Relaxed crystal structures

La5Sn3Se (P63/mcm), relaxed in r2SCAN+rVV10:
{"group": "P6_3/mcm", "cell": {"a": 9.612, "c": 7.14}, "sites": [["La", "4d", "1/3", "2/3", 0], ["La", "6g", 0.2525, 0, 0.25], ["Sn", "6g", 0.6059, 0, 0.25], ["Se", "2b", 0, 0, 0]]}

La5Sn3Se (P63/mcm), relaxed in LDA:
{"group": "P6_3/mcm", "cell": {"a": 9.479, "c": 6.889}, "sites": [["La", "4d", "1/3", "2/3", 0], ["La", "6g", 0.253, 0, 0.25], ["Sn", "6g", 0.6071, 0, 0.25], ["Se", "2b", 0, 0, 0]]}

BaLa2Sn2Se (Pmmn), relaxed in r2SCAN+rVV10:
{"group": "Pmmn", "origin": 2, "cell": {"a": 4.786, "b": 4.481, "c": 18.563}, "sites": [["La", "2a", 0.25, 0.25, 0.0726], ["Sn", "2a", 0.25, 0.25, 0.8949], ["Sn", "2b", 0.25, 0.75, 0.7826], ["La", "2b", 0.25, 0.75, 0.2478], ["Se", "2b", 0.25, 0.75, 0.4107], ["Ba", "2b", 0.25, 0.75, 0.588]]}

BaY2Sn2Se (Pmmn), relaxed in r2SCAN+rVV10:
{"group": "Pmmn", "origin": 2, "cell": {"a": 4.576, "b": 4.364, "c": 17.905}, "sites": [["Y", "2a", 0.25, 0.25, 0.0732], ["Sn", "2a", 0.25, 0.25, 0.9008], ["Sn", "2b", 0.25, 0.75, 0.7822], ["Y", "2b", 0.25, 0.75, 0.2422], ["Se", "2b", 0.25, 0.75, 0.4031], ["Ba", "2b", 0.25, 0.75, 0.5894]]}

BaYSn2Se (P4/nmm), relaxed in r2SCAN+rVV10:
{"group": "P4/nmm", "origin": 2, "cell": {"a": 4.511, "c": 14.83}, "sites": [["Sn", "2a", 0.75, 0.25, 0], ["Y", "2c", 0.25, 0.25, 0.1824], ["Sn", "2c", 0.25, 0.25, 0.8285], ["Se", "2c", 0.25, 0.25, 0.3818], ["Ba", "2c", 0.25, 0.25, 0.6058]]}

BaLaSn2Se (P4/nmm), no spin, relaxed in r2SCAN+rVV10:
{"group": "P4/nmm", "origin": 2, "cell": {"a": 4.616, "c": 15.106}, "sites": [["Sn", "2a", 0.75, 0.25, 0], ["La", "2c", 0.25, 0.25, 0.1817], ["Sn", "2c", 0.25, 0.25, 0.83], ["Se", "2c", 0.25, 0.25, 0.3873], ["Ba", "2c", 0.25, 0.25, 0.6052]]}

BaLu2Sn2Se (Pmmn), relaxed in r2SCAN+rVV10:
{"group": "Pmmn", "origin": 2, "cell": {"a": 4.529, "b": 4.288, "c": 17.59}, "sites": [["Lu", "2a", 0.25, 0.25, 0.075], ["Sn", "2a", 0.25, 0.25, 0.9048], ["Sn", "2b", 0.25, 0.75, 0.7823], ["Lu", "2b", 0.25, 0.75, 0.2386], ["Se", "2b", 0.25, 0.75, 0.3984], ["Ba", "2b", 0.25, 0.75, 0.5895]]}

SrSc2Sn2Se (Pmmn), relaxed in r2SCAN+rVV10:
{"group": "Pmmn", "origin": 2, "cell": {"a": 4.317, "b": 4.179, "c": 16.972}, "sites": [["Sc", "2a", 0.25, 0.25, 0.077], ["Sn", "2a", 0.25, 0.25, 0.9055], ["Sn", "2b", 0.25, 0.75, 0.78], ["Sc", "2b", 0.25, 0.75, 0.2407], ["Se", "2b", 0.25, 0.75, 0.4043], ["Sr", "2b", 0.25, 0.75, 0.5889]]}

BaYScSn2Se (Pmmn), no spin, relaxed in r2SCAN+rVV10:
{"group": "Pmmn", "origin": 2, "cell": {"a": 4.52, "b": 4.304, "c": 17.561}, "sites": [["Y", "2a", 0.25, 0.25, 0.0752], ["Sn", "2a", 0.25, 0.25, 0.8989], ["Sn", "2b", 0.25, 0.75, 0.7796], ["Sc", "2b", 0.25, 0.75, 0.2404], ["Se", "2b", 0.25, 0.75, 0.3966], ["Ba", "2b", 0.25, 0.75, 0.5887]]}

BaLu4Sn4Se (Pmmn), relaxed in r2SCAN+rVV10:
{"group": "Pmmn", "origin": 2, "cell": {"a": 4.463, "b": 4.252, "c": 28.691}, "sites": [["Lu", "2a", 0.25, 0.25, 0.0458], ["Sn", "2a", 0.25, 0.25, 0.9413], ["Sn", "2b", 0.25, 0.75, 0.8666], ["Lu", "2b", 0.25, 0.75, 0.1464], ["Lu", "2b", 0.25, 0.75, 0.762], ["Sn", "2b", 0.25, 0.75, 0.2509], ["Sn", "2a", 0.25, 0.25, 0.3265], ["Lu", "2a", 0.25, 0.25, 0.6608], ["Se", "2a", 0.25, 0.25, 0.5627], ["Ba", "2a", 0.25, 0.25, 0.4451]]}

BaY4Sn4Se (Pmmn), no spin, relaxed in r2SCAN+rVV10:
{"group": "Pmmn", "origin": 2, "cell": {"a": 4.543, "b": 4.322, "c": 29.28}, "sites": [["Y", "2a", 0.25, 0.25, 0.0448], ["Sn", "2a", 0.25, 0.25, 0.9393], ["Sn", "2b", 0.25, 0.75, 0.8674], ["Y", "2b", 0.25, 0.75, 0.1486], ["Y", "2b", 0.25, 0.75, 0.7618], ["Sn", "2b", 0.25, 0.75, 0.254], ["Sn", "2a", 0.25, 0.25, 0.3271], ["Y", "2a", 0.25, 0.25, 0.6581], ["Se", "2a", 0.25, 0.25, 0.5595], ["Ba", "2a", 0.25, 0.25, 0.4452]]}

BaLuYSn2Se (Pmmn), relaxed in r2SCAN+rVV10:
{"group": "Pmmn", "origin": 2, "cell": {"a": 4.56, "b": 4.319, "c": 17.729}, "sites": [["Y", "2a", 0.25, 0.25, 0.0748], ["Sn", "2a", 0.25, 0.25, 0.9006], ["Sn", "2b", 0.25, 0.75, 0.7802], ["Lu", "2b", 0.25, 0.75, 0.2413], ["Se", "2b", 0.25, 0.75, 0.3997], ["Ba", "2b", 0.25, 0.75, 0.5889]]}

BaLuYSn2Se (Pmmn), relaxed in LDA:
{"group": "Pmmn", "origin": 2, "cell": {"a": 4.482, "b": 4.242, "c": 17.382}, "sites": [["Y", "2a", 0.25, 0.25, 0.075], ["Sn", "2a", 0.25, 0.25, 0.9004], ["Sn", "2b", 0.25, 0.75, 0.7799], ["Lu", "2b", 0.25, 0.75, 0.2419], ["Se", "2b", 0.25, 0.75, 0.3993], ["Ba", "2b", 0.25, 0.75, 0.5879]]}

BaCaLuSn2Se (Pmmn), relaxed in r2SCAN+rVV10:
{"group": "Pmmn", "origin": 2, "cell": {"a": 4.629, "b": 4.357, "c": 17.826}, "sites": [["Ca", "2a", 0.25, 0.25, 0.0738], ["Sn", "2a", 0.25, 0.25, 0.8903], ["Sn", "2b", 0.25, 0.75, 0.7763], ["Lu", "2b", 0.25, 0.75, 0.2442], ["Se", "2b", 0.25, 0.75, 0.401], ["Ba", "2b", 0.25, 0.75, 0.5879]]}

BaLuYSn2Se (I-4m2), relaxed in r2SCAN+rVV10:
{"group": "I-4m2", "cell": {"a": 4.437, "c": 35.524}, "sites": [["Y", "4f", 0, 0.5, 0.0373], ["Sn", "4f", 0, 0.5, 0.9502], ["Sn", "4e", 0, 0, 0.6099], ["Lu", "4e", 0, 0, 0.1212], ["Se", "4e", 0, 0, 0.2], ["Ba", "4e", 0, 0, 0.7056]]}

BaLuYSn2Se (Amm2), relaxed in r2SCAN+rVV10:
{"group": "Amm2", "cell": {"a": 4.554, "b": 4.317, "c": 17.678}, "sites": [["Y", "2a", 0, 0, 0], ["Sn", "2b", 0.5, 0, 0.5265], ["Sn", "2b", 0.5, 0, 0.147], ["Lu", "2a", 0, 0, 0.6716], ["Se", "2a", 0, 0, 0.8322], ["Ba", "2b", 0.5, 0, 0.3359]]}
